Relaxed crystal structures

CrIn31Sn16Se16 (P2), relaxed in r2SCAN+rVV10:
{"group": "P2", "cell": {"a": 12.653, "b": 12.589, "c": 12.946, "beta": 90.56}, "sites": [["Cr", "1a", 0, 0, 0], ["In", "1a", 0, 0.5586, 0], ["In", "1b", 0, 0.0615, 0.5], ["In", "1b", 0, 0.5494, 0.5], ["In", "1c", 0.5, 0.0567, 0], ["In", "1c", 0.5, 0.5531, 0], ["In", "1d", 0.5, 0.0593, 0.5], ["In", "1d", 0.5, 0.5601, 0.5], ["In", "2e", 0.0005, 0.3007, 0.759], ["In", "2e", 0.0055, 0.8091, 0.7449], ["In", "2e", 0.24, 0.0606, 0.2374], ["In", "2e", 0.2412, 0.3036, 0.0002], ["In", "2e", 0.2481, 0.8116, 0.9972], ["In", "2e", 0.249, 0.5564, 0.7471], ["In", "2e", 0.2491, 0.5613, 0.2481], ["In", "2e", 0.2506, 0.8076, 0.4974], ["In", "2e", 0.253, 0.0663, 0.7446], ["In", "2e", 0.2527, 0.3063, 0.4947], ["In", "2e", 0.4945, 0.3089, 0.2485], ["In", "2e", 0.4987, 0.8096, 0.2481], ["Sn", "2e", 0.0986, 0.1669, 0.0997], ["Sn", "2e", 0.1215, 0.6894, 0.1253], ["Sn", "2e", 0.1247, 0.4288, 0.3677], ["Sn", "2e", 0.1249, 0.937, 0.3744], ["Sn", "2e", 0.3742, 0.6819, 0.8745], ["Sn", "2e", 0.3748, 0.9339, 0.6246], ["Sn", "2e", 0.3765, 0.1873, 0.8765], ["Sn", "2e", 0.3769, 0.4313, 0.6239], ["Se", "2e", 0.125, 0.1879, 0.6228], ["Se", "2e", 0.1246, 0.436, 0.8747], ["Se", "2e", 0.1258, 0.6807, 0.6199], ["Se", "2e", 0.1297, 0.9403, 0.8685], ["Se", "2e", 0.3685, 0.4319, 0.1234], ["Se", "2e", 0.3711, 0.1798, 0.3678], ["Se", "2e", 0.3736, 0.934, 0.1233], ["Se", "2e", 0.3757, 0.6841, 0.3733]]}

CoIn31Sn16Se16 (P2), relaxed in r2SCAN+rVV10:
{"group": "P2", "cell": {"a": 12.565, "b": 12.709, "c": 12.871, "beta": 90.45}, "sites": [["Co", "1a", 0, 0, 0], ["In", "1a", 0, 0.5268, 0], ["In", "1b", 0, 0.0298, 0.5], ["In", "1b", 0, 0.5228, 0.5], ["In", "1c", 0.5, 0.0258, 0], ["In", "1c", 0.5, 0.5237, 0], ["In", "1d", 0.5, 0.0289, 0.5], ["In", "1d", 0.5, 0.5268, 0.5], ["In", "2e", 0.0041, 0.2749, 0.7553], ["In", "2e", 0.0039, 0.7751, 0.7489], ["In", "2e", 0.2337, 0.0252, 0.2323], ["In", "2e", 0.2441, 0.025, 0.7542], ["In", "2e", 0.2437, 0.2763, 0.9987], ["In", "2e", 0.2459, 0.7782, 0.9966], ["In", "2e", 0.2509, 0.525, 0.2499], ["In", "2e", 0.2522, 0.2709, 0.4963], ["In", "2e", 0.2519, 0.5268, 0.745], ["In", "2e", 0.2526, 0.7777, 0.4972], ["In", "2e", 0.4958, 0.273, 0.2494], ["In", "2e", 0.4962, 0.7789, 0.2491], ["Sn", "2e", 0.0956, 0.1469, 0.0994], ["Sn", "2e", 0.1228, 0.9034, 0.3737], ["Sn", "2e", 0.1248, 0.3972, 0.3724], ["Sn", "2e", 0.1252, 0.6525, 0.1261], ["Sn", "2e", 0.3732, 0.1521, 0.8757], ["Sn", "2e", 0.3741, 0.9043, 0.6273], ["Sn", "2e", 0.3755, 0.6526, 0.8735], ["Sn", "2e", 0.3772, 0.3974, 0.6236], ["Se", "2e", 0.1163, 0.9063, 0.8815], ["Se", "2e", 0.1258, 0.1522, 0.6249], ["Se", "2e", 0.1271, 0.4074, 0.8731], ["Se", "2e", 0.1267, 0.6515, 0.6198], ["Se", "2e", 0.3668, 0.1459, 0.3648], ["Se", "2e", 0.3722, 0.399, 0.1233], ["Se", "2e", 0.3717, 0.9022, 0.1214], ["Se", "2e", 0.3756, 0.6515, 0.3747]]}

FeIn31Sn16Se16 (P2), relaxed in r2SCAN+rVV10:
{"group": "P2", "cell": {"a": 12.61, "b": 12.679, "c": 12.912, "beta": 90.17}, "sites": [["Fe", "1a", 0, 0, 0], ["In", "1a", 0, 0.5308, 0], ["In", "1b", 0, 0.0338, 0.5], ["In", "1b", 0, 0.5275, 0.5], ["In", "1c", 0.5, 0.0296, 0], ["In", "1c", 0.5, 0.5294, 0], ["In", "1d", 0.5, 0.0345, 0.5], ["In", "1d", 0.5, 0.5329, 0.5], ["In", "2e", 0.0006, 0.2784, 0.7561], ["In", "2e", 0.0024, 0.782, 0.7475], ["In", "2e", 0.2413, 0.0358, 0.2385], ["In", "2e", 0.2454, 0.2805, 0.0003], ["In", "2e", 0.2477, 0.0339, 0.7503], ["In", "2e", 0.2478, 0.7837, 0.9995], ["In", "2e", 0.2492, 0.5321, 0.7477], ["In", "2e", 0.2504, 0.7818, 0.4976], ["In", "2e", 0.2515, 0.2785, 0.498], ["In", "2e", 0.2509, 0.5318, 0.2498], ["In", "2e", 0.497, 0.2812, 0.2495], ["In", "2e", 0.4978, 0.7835, 0.2493], ["Sn", "2e", 0.1034, 0.1474, 0.1035], ["Sn", "2e", 0.1237, 0.6578, 0.126], ["Sn", "2e", 0.1252, 0.4029, 0.3718], ["Sn", "2e", 0.1254, 0.9102, 0.3733], ["Sn", "2e", 0.3742, 0.9078, 0.6254], ["Sn", "2e", 0.3751, 0.1575, 0.876], ["Sn", "2e", 0.3746, 0.6574, 0.8744], ["Sn", "2e", 0.3757, 0.4053, 0.6245], ["Se", "2e", 0.1208, 0.9117, 0.8787], ["Se", "2e", 0.1245, 0.1581, 0.625], ["Se", "2e", 0.1254, 0.656, 0.6211], ["Se", "2e", 0.1257, 0.4091, 0.8746], ["Se", "2e", 0.3716, 0.1544, 0.3699], ["Se", "2e", 0.3724, 0.4054, 0.1239], ["Se", "2e", 0.3731, 0.9075, 0.1238], ["Se", "2e", 0.3755, 0.657, 0.3745]]}

PdIn31Sn16Se16 (P2), relaxed in r2SCAN+rVV10:
{"group": "P2", "cell": {"a": 12.612, "b": 12.626, "c": 12.91, "beta": 91}, "sites": [["Pd", "1a", 0, 0, 0], ["In", "1a", 0, 0.5479, 0], ["In", "1b", 0, 0.0504, 0.5], ["In", "1b", 0, 0.5381, 0.5], ["In", "1c", 0.5, 0.0469, 0], ["In", "1c", 0.5, 0.5407, 0], ["In", "1d", 0.5, 0.0487, 0.5], ["In", "1d", 0.5, 0.5477, 0.5], ["In", "2e", 0.0071, 0.2918, 0.7566], ["In", "2e", 0.0088, 0.7966, 0.7478], ["In", "2e", 0.2294, 0.0427, 0.2287], ["In", "2e", 0.24, 0.294, 0.9973], ["In", "2e", 0.2459, 0.7999, 0.9931], ["In", "2e", 0.2479, 0.5484, 0.2472], ["In", "2e", 0.2512, 0.0498, 0.7467], ["In", "2e", 0.2522, 0.7968, 0.4961], ["In", "2e", 0.2527, 0.5455, 0.7431], ["In", "2e", 0.2546, 0.2915, 0.4919], ["In", "2e", 0.4923, 0.2941, 0.2482], ["In", "2e", 0.4954, 0.7987, 0.2478], ["Sn", "2e", 0.0883, 0.1635, 0.0947], ["Sn", "2e", 0.1214, 0.9234, 0.3738], ["Sn", "2e", 0.1226, 0.679, 0.1245], ["Sn", "2e", 0.1247, 0.4166, 0.3684], ["Sn", "2e", 0.3747, 0.1754, 0.8755], ["Sn", "2e", 0.3761, 0.6712, 0.8731], ["Sn", "2e", 0.3763, 0.9228, 0.6251], ["Sn", "2e", 0.3789, 0.4164, 0.6227], ["Se", "2e", 0.1274, 0.1752, 0.6215], ["Se", "2e", 0.1271, 0.4294, 0.8724], ["Se", "2e", 0.127, 0.6698, 0.618], ["Se", "2e", 0.1274, 0.9303, 0.87], ["Se", "2e", 0.3653, 0.164, 0.361], ["Se", "2e", 0.3679, 0.4195, 0.1226], ["Se", "2e", 0.3712, 0.9231, 0.1201], ["Se", "2e", 0.3752, 0.6716, 0.3733]]}

VIn31Sn16Se16 (P2), relaxed in r2SCAN+rVV10:
{"group": "P2", "cell": {"a": 12.627, "b": 12.661, "c": 12.929, "beta": 90.05}, "sites": [["V", "1a", 0, 0, 0], ["In", "1a", 0, 0.5361, 0], ["In", "1b", 0, 0.0375, 0.5], ["In", "1b", 0, 0.5321, 0.5], ["In", "1c", 0.5, 0.0343, 0], ["In", "1c", 0.5, 0.5342, 0], ["In", "1d", 0.5, 0.0383, 0.5], ["In", "1d", 0.5, 0.5375, 0.5], ["In", "2e", 0.001, 0.7862, 0.745], ["In", "2e", 0.0018, 0.2826, 0.2429], ["In", "2e", 0.2441, 0.0428, 0.2412], ["In", "2e", 0.2456, 0.2854, 0.0014], ["In", "2e", 0.2482, 0.5364, 0.749], ["In", "2e", 0.2491, 0.0409, 0.7488], ["In", "2e", 0.2486, 0.789, 0.0009], ["In", "2e", 0.2501, 0.2843, 0.4988], ["In", "2e", 0.2514, 0.5373, 0.2499], ["In", "2e", 0.2508, 0.7863, 0.4982], ["In", "2e", 0.4978, 0.2867, 0.2497], ["In", "2e", 0.4988, 0.7879, 0.2487], ["Sn", "2e", 0.1072, 0.1499, 0.1051], ["Sn", "2e", 0.1235, 0.6628, 0.1264], ["Sn", "2e", 0.1252, 0.4083, 0.3713], ["Sn", "2e", 0.1275, 0.9153, 0.3739], ["Sn", "2e", 0.3738, 0.6617, 0.8752], ["Sn", "2e", 0.3744, 0.9121, 0.6256], ["Sn", "2e", 0.3754, 0.1629, 0.8766], ["Sn", "2e", 0.3748, 0.4107, 0.6247], ["Se", "2e", 0.1233, 0.1632, 0.6254], ["Se", "2e", 0.1232, 0.9137, 0.8746], ["Se", "2e", 0.1247, 0.4128, 0.8752], ["Se", "2e", 0.1254, 0.6604, 0.6213], ["Se", "2e", 0.3729, 0.1603, 0.3719], ["Se", "2e", 0.3729, 0.4105, 0.1243], ["Se", "2e", 0.3739, 0.9124, 0.1248], ["Se", "2e", 0.3762, 0.662, 0.3744]]}

CuIn31Sn16Se16 (P2), relaxed in r2SCAN+rVV10:
{"group": "P2", "cell": {"a": 12.543, "b": 12.73, "c": 12.843, "beta": 90.86}, "sites": [["Cu", "1a", 0, 0, 0], ["In", "1a", 0, 0.5412, 0], ["In", "1b", 0, 0.0454, 0.5], ["In", "1b", 0, 0.5345, 0.5], ["In", "1c", 0.5, 0.0404, 0], ["In", "1c", 0.5, 0.5346, 0], ["In", "1d", 0.5, 0.0426, 0.5], ["In", "1d", 0.5, 0.5398, 0.5], ["In", "2e", 0.0071, 0.289, 0.7556], ["In", "2e", 0.0067, 0.7857, 0.7486], ["In", "2e", 0.2237, 0.0337, 0.2235], ["In", "2e", 0.2398, 0.29, 0.9975], ["In", "2e", 0.2444, 0.038, 0.7539], ["In", "2e", 0.2471, 0.7889, 0.9934], ["In", "2e", 0.25, 0.5376, 0.2494], ["In", "2e", 0.2535, 0.7926, 0.4959], ["In", "2e", 0.2546, 0.282, 0.4929], ["In", "2e", 0.2548, 0.5391, 0.7415], ["In", "2e", 0.4931, 0.2836, 0.2484], ["In", "2e", 0.4937, 0.793, 0.2491], ["Sn", "2e", 0.0839, 0.1633, 0.092], ["Sn", "2e", 0.1191, 0.9164, 0.3731], ["Sn", "2e", 0.1247, 0.4096, 0.3719], ["Sn", "2e", 0.1259, 0.6673, 0.1258], ["Sn", "2e", 0.3718, 0.1668, 0.8763], ["Sn", "2e", 0.3749, 0.9186, 0.6278], ["Sn", "2e", 0.3783, 0.6648, 0.8713], ["Sn", "2e", 0.3797, 0.4073, 0.6225], ["Se", "2e", 0.1188, 0.9175, 0.8786], ["Se", "2e", 0.1273, 0.1666, 0.6236], ["Se", "2e", 0.1284, 0.4247, 0.8715], ["Se", "2e", 0.1282, 0.6644, 0.6175], ["Se", "2e", 0.3618, 0.1554, 0.3582], ["Se", "2e", 0.3703, 0.4114, 0.1225], ["Se", "2e", 0.3699, 0.9161, 0.119], ["Se", "2e", 0.375, 0.6647, 0.375]]}

MnIn31Sn16Se16 (P2), relaxed in r2SCAN+rVV10:
{"group": "P2", "cell": {"a": 12.596, "b": 12.711, "c": 12.901, "beta": 90.52}, "sites": [["Mn", "1a", 0, 0, 0], ["In", "1a", 0, 0.5419, 0], ["In", "1b", 0, 0.0443, 0.5], ["In", "1b", 0, 0.5372, 0.5], ["In", "1c", 0.5, 0.0407, 0], ["In", "1c", 0.5, 0.5362, 0], ["In", "1d", 0.5, 0.0443, 0.5], ["In", "1d", 0.5, 0.5423, 0.5], ["In", "2e", 0.0029, 0.2902, 0.7551], ["In", "2e", 0.0037, 0.7881, 0.7458], ["In", "2e", 0.235, 0.0432, 0.2333], ["In", "2e", 0.2432, 0.2915, 0.9993], ["In", "2e", 0.2482, 0.0434, 0.7499], ["In", "2e", 0.2503, 0.7903, 0.9977], ["In", "2e", 0.2506, 0.541, 0.2498], ["In", "2e", 0.2524, 0.2871, 0.4963], ["In", "2e", 0.2516, 0.5414, 0.7454], ["In", "2e", 0.2521, 0.7933, 0.4967], ["In", "2e", 0.4958, 0.2887, 0.2491], ["In", "2e", 0.4963, 0.794, 0.249], ["Sn", "2e", 0.0965, 0.1629, 0.1001], ["Sn", "2e", 0.1234, 0.9195, 0.3729], ["Sn", "2e", 0.1251, 0.4131, 0.3723], ["Sn", "2e", 0.1247, 0.6684, 0.126], ["Sn", "2e", 0.3738, 0.1684, 0.8765], ["Sn", "2e", 0.3752, 0.9188, 0.6259], ["Sn", "2e", 0.3774, 0.413, 0.6237], ["Sn", "2e", 0.3776, 0.6656, 0.873], ["Se", "2e", 0.1253, 0.1685, 0.6241], ["Se", "2e", 0.1254, 0.9151, 0.8728], ["Se", "2e", 0.1267, 0.4224, 0.8731], ["Se", "2e", 0.1271, 0.6658, 0.6191], ["Se", "2e", 0.3682, 0.1619, 0.3662], ["Se", "2e", 0.3713, 0.4142, 0.1237], ["Se", "2e", 0.372, 0.918, 0.1222], ["Se", "2e", 0.3754, 0.6669, 0.3747]]}

NiIn31Sn16Se16 (P2), relaxed in r2SCAN+rVV10:
{"group": "P2", "cell": {"a": 12.573, "b": 12.652, "c": 12.883, "beta": 90.77}, "sites": [["Ni", "1a", 0, 0, 0], ["In", "1a", 0, 0.5439, 0], ["In", "1b", 0, 0.0486, 0.5], ["In", "1b", 0, 0.5353, 0.5], ["In", "1c", 0.5, 0.0431, 0], ["In", "1c", 0.5, 0.5389, 0], ["In", "1d", 0.5, 0.0449, 0.5], ["In", "1d", 0.5, 0.5437, 0.5], ["In", "2e", 0.0046, 0.2876, 0.7584], ["In", "2e", 0.0063, 0.7929, 0.7484], ["In", "2e", 0.2303, 0.0384, 0.2292], ["In", "2e", 0.2389, 0.2899, 0.9987], ["In", "2e", 0.245, 0.7963, 0.9946], ["In", "2e", 0.2474, 0.0451, 0.7506], ["In", "2e", 0.2491, 0.5428, 0.2486], ["In", "2e", 0.2521, 0.5417, 0.7437], ["In", "2e", 0.2523, 0.7934, 0.4968], ["In", "2e", 0.2541, 0.2875, 0.493], ["In", "2e", 0.4933, 0.29, 0.248], ["In", "2e", 0.4961, 0.795, 0.2486], ["Sn", "2e", 0.0876, 0.1562, 0.0933], ["Sn", "2e", 0.1213, 0.9202, 0.3747], ["Sn", "2e", 0.1242, 0.412, 0.3691], ["Sn", "2e", 0.1238, 0.6724, 0.1254], ["Sn", "2e", 0.3738, 0.1711, 0.8763], ["Sn", "2e", 0.3748, 0.6684, 0.8731], ["Sn", "2e", 0.3745, 0.9204, 0.6266], ["Sn", "2e", 0.3786, 0.4127, 0.623], ["Se", "2e", 0.1197, 0.9285, 0.8779], ["Se", "2e", 0.1268, 0.1712, 0.623], ["Se", "2e", 0.1266, 0.4247, 0.8729], ["Se", "2e", 0.1266, 0.6668, 0.6187], ["Se", "2e", 0.3653, 0.1605, 0.3611], ["Se", "2e", 0.3688, 0.4153, 0.1223], ["Se", "2e", 0.3717, 0.9187, 0.1205], ["Se", "2e", 0.3753, 0.668, 0.374]]}
